Relaxed structures from a DFT study of the aqueous cleavage of the Si-N bond of Si(NH2)3-N(CH3)2 (a cluster model of SiCN) by acid hydrolysis with H3O⁺; 3 further explicit waters

They can include metastable forms and fragments. Learned potentials proposed many of the starting structures.

The reactants' complex (2 C, 21 H, 4 N, 4 O and 1 Si atoms, charge +1, singlet), relaxed in B3LYP-D4 in a continuum of water:
32
pbc="F F F"
C -0.42 -2.039 -1.72
N 0.426 -1.099 -0.926
C 1.856 -1.525 -0.941
Si 0.152 0.684 -1.425
N 1.386 1.5 -0.552
N 0.297 0.833 -3.1
N -1.418 1.012 -0.919
O 1.344 0.759 2.222
O -0.425 -1.366 1.763
O -2.432 0.441 1.964
O -0.756 2.333 2.994
H -1.465 -1.71 -1.677
H -0.074 -2.048 -2.761
H -0.329 -3.045 -1.291
H 2.424 -0.924 -0.222
H 2.265 -1.394 -1.951
H 1.915 -2.583 -0.656
H 1.236 2.505 -0.445
H 2.359 1.347 -0.822
H 1.175 1.098 -3.54
H -0.351 0.408 -3.759
H -1.789 0.807 0.009
H -2.039 1.598 -1.47
H 0.843 -0.084 2.186
H 0.102 -1.191 0.065
H 1.411 1.023 1.271
H -1.249 -0.83 1.896
H -0.588 -2.232 2.164
H -1.935 1.166 2.422
H -3.237 0.298 2.484
H 0.063 1.812 2.784
H -0.747 2.447 3.956

The products' complex (2 C, 21 H, 4 N, 4 O and 1 Si atoms, charge +1, singlet), relaxed in B3LYP-D4 in a continuum of water:
32
pbc="F F F"
C -2.088 0.164 1.778
N -0.805 0.901 1.719
C -0.023 0.872 2.976
Si 0.14 -0.087 -1.681
N -1.124 -1.638 -1.45
N 1.287 1.486 -2.066
N 0.847 -0.913 -3.015
O 0.713 -2.46 1.231
O 3.044 0.583 0.665
O 0.66 -0.205 -0.155
O -1.159 0.957 -1.938
H -2.588 0.249 0.805
H -1.876 -0.891 1.995
H -2.724 0.587 2.566
H 0.225 -0.171 3.211
H -0.614 1.309 3.792
H 0.901 1.447 2.83
H -0.61 -2.492 -1.213
H -1.77 -1.477 -0.671
H 2.284 1.274 -1.961
H 1.157 1.874 -3.006
H 0.655 -1.883 -3.243
H 2.134 0.306 0.342
H -0.132 -2.48 1.703
H -1.697 -1.855 -2.272
H 0.681 -1.612 0.695
H 1.082 2.24 -1.406
H 2.974 1.537 0.81
H -0.198 0.481 0.918
H -0.99 1.876 1.459
H -2.052 0.59 -1.905
H 1.665 -0.572 -3.511

An intermediate (2 C, 21 H, 4 N, 4 O and 1 Si atoms, charge +1, singlet), relaxed in B3LYP-D4 in a continuum of water:
32
pbc="F F F"
C 2.524 0.982 0.613
N 1.314 0.182 0.93
C 1.283 -0.123 2.384
Si -0.414 0.836 0.176
N 0.148 0.546 -1.461
N -2.153 1.475 -0.6
N -0.289 2.315 1.023
O 1.595 -2.51 -0.283
O -1.182 -0.466 0.865
O -2.885 -1.929 -0.725
O -0.509 -2.071 -2.077
H 2.569 1.215 -0.458
H 2.507 1.922 1.179
H 3.425 0.416 0.892
H 1.169 0.807 2.956
H 2.225 -0.609 2.678
H 0.443 -0.789 2.601
H -0.299 -1.097 -1.953
H -0.249 1.131 -2.196
H -2.073 2.345 -1.138
H -2.844 1.65 0.137
H 0.457 2.545 1.671
H -0.993 3.045 0.995
H -3.551 -1.448 -1.239
H 1.431 -0.736 0.462
H 1.319 -3.148 0.393
H -0.387 -2.256 -3.021
H 0.859 -2.503 -0.936
H -2.576 0.783 -1.227
H -1.881 -0.921 0.34
H 1.15 0.485 -1.633
H -2.133 -2.076 -1.348

An intermediate (2 C, 21 H, 4 N, 4 O and 1 Si atoms, charge +1, singlet), relaxed in B3LYP-D4 in a continuum of water:
32
pbc="F F F"
C 0.853 -0.678 -2.387
N 0.346 0.441 -1.615
C 0.892 1.721 -2.027
Si -0.501 0.237 -0.126
N -1.615 -1.103 -0.014
N -0.193 1.292 1.19
N -2.008 1.424 -0.67
O -2.281 -1.374 2.694
O 0.844 -0.978 0.566
O 0.376 -1.889 3.004
O 3.323 -0.08 0.212
H 1.947 -0.817 -2.267
H 0.363 -1.616 -2.091
H 0.661 -0.529 -3.467
H 0.513 2.539 -1.397
H 1.999 1.741 -1.955
H 0.629 1.955 -3.077
H -1.214 -2.033 -0.132
H -2.482 -1.056 -0.548
H -0.665 2.177 1.339
H 0.565 1.146 1.848
H -1.71 2.389 -0.842
H -2.432 1.1 -1.544
H -2.135 -1.267 1.711
H 3.524 0.688 0.771
H -2.859 -2.147 2.784
H 1.78 -0.642 0.467
H 0.725 -1.312 1.507
H -0.603 -1.733 3.035
H 0.749 -1.328 3.702
H 3.368 0.26 -0.697
H -2.759 1.474 0.026

An intermediate (2 C, 21 H, 4 N, 4 O and 1 Si atoms, charge +1, singlet), relaxed in B3LYP-D4 in a continuum of water:
32
pbc="F F F"
C -1.346 -1.466 1.343
N -0.003 -0.941 1.72
C 0.889 -2.071 2.106
Si 0.787 0.364 0.424
N 0.831 -0.807 -0.864
N -0.637 1.38 0.516
N 2.138 0.665 1.435
O 1.575 1.604 -0.882
O -1.138 -0.322 -2.83
O 0.315 1.931 -3.108
O -2.901 0.877 -1.067
H -1.718 -2.124 2.141
H -1.266 -2.04 0.412
H -2.048 -0.638 1.2
H 1.862 -1.692 2.433
H 1.031 -2.737 1.245
H 0.422 -2.641 2.921
H 0.737 -1.792 -0.627
H 1.619 -0.715 -1.504
H -1.104 1.42 1.423
H -0.488 2.342 0.214
H 2.141 0.47 2.432
H 2.843 1.355 1.195
H 1.814 2.485 -0.549
H -0.142 -0.39 2.575
H 1.098 1.746 -1.777
H -1.894 0.037 -2.31
H -0.485 -0.578 -2.123
H -0.258 1.116 -3.146
H 0.891 1.886 -3.887
H -2.102 1.016 -0.484
H -3.464 0.261 -0.575
